Relaxed point defects in InTePr2 (R-3m)

Each is one defect in a periodic cell, named by the atoms that it adds and removes. Nearby atoms may have rearranged, and its site needn't be the most stable one. Unless it was free, the lattice is the bulk crystal's, which may come from another functional.

One In vacancy (In11Pr24Te12), relaxed in r2SCAN+rVV10:
47
Lattice="-4.3357 -10.013 8.0553 -4.3357 12.5162 -16.1105 2.1679 -21.2776 8.0553" pbc="T T T"
Pr -4.343 10.054 -14.16
Te -4.329 7.547 -12.126
Pr -4.313 5.02 -10.12
In -4.306 2.516 -8.069
In -2.168 6.258 -8.055
Pr -4.303 -7.536 -6.105
Pr -6.481 -3.742 -6.028
Pr -2.154 -3.749 -6.027
Pr -4.324 0.009 -6.027
Pr -2.156 3.74 -6.007
Te -4.331 -10.01 -4.063
Te -6.468 -6.271 -4.071
Te -2.164 -6.267 -4.068
Te -4.307 -2.487 -4.004
Te -2.162 1.244 -3.987
Pr -4.323 -12.505 -2.06
Pr -6.488 -8.756 -2.06
Pr -2.166 -8.76 -2.079
Pr -4.329 -5.024 -2.049
Pr -2.154 -1.244 -1.942
In -4.31 -15 -0.013
In -6.486 -11.255 -0.009
In -2.188 -11.229 0
In -4.315 -7.545 0
In -0.017 -7.52 0.009
In -2.194 -3.774 0.013
Pr -4.35 -17.531 1.942
Pr -2.175 -13.75 2.049
Pr -4.338 -10.014 2.079
Pr -0.015 -10.018 2.06
Pr -2.18 -6.269 2.06
Te -4.341 -20.018 3.987
Te -2.197 -16.288 4.004
Te -4.34 -12.507 4.068
Te -0.035 -12.503 4.071
Te -2.173 -8.764 4.063
Pr -4.347 -22.515 6.007
Pr -2.18 -18.783 6.027
Pr -4.349 -15.026 6.027
Pr -0.023 -15.033 6.028
Pr -2.2 -11.238 6.105
In -2.198 -21.291 8.069
In 0.013 -17.545 8.055
In -2.181 -13.746 8.055
Pr -2.191 -23.794 10.12
Te -2.174 -26.321 12.126
Pr -2.161 -28.829 14.16
